Relaxed structures from a DFT study of F at the Σ13 (510)[001] symmetric tilt grain boundary in bcc Mo

They can include metastable forms and reference structures, such as a clean host or a free molecule. Learned potentials proposed many of the starting structures, and made any amorphous part.

A bicrystal and its third vector (FMo126), relaxed in r2SCAN:
127
Lattice="4.7262 8.0329 0.0034 -4.7262 8.0329 0.001 0.0067 0.0072 26.5831" pbc="T T T"
Mo -3.15 6.825 0.006
Mo 0.002 6.822 0.004
Mo 3.15 6.822 0.003
Mo -3.15 9.977 0.002
Mo 0.004 3.773 1.271
Mo -1.573 11.806 1.271
Mo 1.578 11.804 1.272
Mo 0.003 0.577 1.606
Mo -1.574 8.61 1.606
Mo 1.577 8.608 1.607
Mo -1.572 5.627 2.191
Mo 1.578 5.626 2.196
Mo 0.002 13.66 2.194
Mo -3.148 10.491 2.984
Mo 0.002 10.491 2.981
Mo 3.154 10.491 2.981
Mo -3.149 7.408 3.456
Mo 0.001 7.409 3.457
Mo 3.154 7.409 3.456
Mo 0.002 4.348 4.178
Mo -1.573 12.381 4.178
Mo 1.578 12.379 4.179
Mo 0.003 1.224 4.741
Mo -1.574 9.257 4.741
Mo 1.578 9.252 4.736
Mo -1.572 6.181 5.335
Mo 1.578 6.178 5.335
Mo 0.001 14.214 5.338
Mo -1.572 3.091 5.992
Mo 1.578 3.087 6.001
Mo 0.001 11.123 5.995
Mo -3.148 8.03 6.604
Mo 0.002 8.03 6.596
Mo 3.153 8.03 6.596
Mo 0.004 4.95 7.227
Mo -1.575 12.983 7.227
Mo 1.578 12.986 7.223
Mo 1.578 9.886 7.821
Mo 0.006 1.851 7.85
Mo -1.577 9.883 7.851
Mo -1.576 6.798 8.466
Mo 1.578 6.8 8.452
Mo 0.005 14.83 8.469
Mo -1.578 3.694 9.034
Mo 1.577 3.694 9.049
Mo 0.006 11.727 9.037
Mo -0.013 8.639 9.693
Mo 3.17 8.639 9.692
Mo -3.148 8.654 9.748
Mo -3.149 5.592 10.274
Mo 0.009 5.572 10.277
Mo 3.146 5.572 10.276
Mo 1.577 10.514 10.818
Mo 0 2.409 10.961
Mo -1.573 10.442 10.961
Mo 1.58 7.411 11.56
Mo -1.575 7.465 11.615
Mo 0.009 15.499 11.619
Mo 1.575 4.228 12.014
Mo -1.538 4.266 11.997
Mo -0.037 12.3 12
F 1.584 9.394 12.619
Mo -3.143 6.134 13.281
Mo 0.017 6.152 13.289
Mo 3.149 6.153 13.288
Mo -3.139 9.416 13.329
Mo -0.42 9.382 13.619
Mo 3.589 9.381 13.62
Mo -1.579 4.303 14.579
Mo 1.591 4.289 14.564
Mo 0.035 12.335 14.582
Mo 1.586 7.446 15.03
Mo -1.582 7.477 14.962
Mo 0.029 15.51 14.966
Mo 0.034 2.446 15.63
Mo -1.581 10.478 15.631
Mo 1.59 10.495 15.661
Mo -3.138 5.597 16.324
Mo 0.02 5.585 16.317
Mo 3.157 5.584 16.316
Mo 0.015 8.673 16.85
Mo 3.161 8.673 16.85
Mo -3.138 8.663 16.865
Mo -1.57 3.722 17.544
Mo 0.021 11.756 17.548
Mo 1.588 3.716 17.552
Mo -1.559 6.822 18.113
Mo 1.588 6.829 18.121
Mo 0.009 14.855 18.116
Mo 0.009 1.87 18.735
Mo -1.559 9.903 18.736
Mo 1.588 9.904 18.73
Mo 0.015 4.968 19.361
Mo -1.564 13.001 19.36
Mo 1.588 13.002 19.368
Mo -3.138 8.049 19.982
Mo 0.013 8.05 19.982
Mo 3.163 8.05 19.982
Mo -1.563 3.105 20.586
Mo 1.588 3.104 20.593
Mo 0.013 11.138 20.589
Mo -1.563 6.201 21.244
Mo 1.588 6.198 21.243
Mo 0.013 14.234 21.247
Mo 0.013 1.244 21.845
Mo -1.563 9.277 21.845
Mo 1.588 9.275 21.841
Mo 0.012 4.366 22.403
Mo -1.562 12.399 22.403
Mo 1.588 12.398 22.405
Mo -3.138 7.429 23.12
Mo 0.013 7.427 23.122
Mo 3.164 7.427 23.121
Mo -3.138 10.508 23.606
Mo 0.013 10.508 23.606
Mo 3.164 10.508 23.606
Mo -1.562 5.644 24.38
Mo 1.588 5.644 24.38
Mo 0.012 13.677 24.383
Mo 0.014 0.59 24.977
Mo -1.562 8.623 24.977
Mo 1.589 8.624 24.975
Mo 0.011 3.795 25.31
Mo -1.562 11.828 25.309
Mo 1.588 11.83 25.313
Mo 0.007 9.982 26.583
Mo 3.159 9.981 26.583
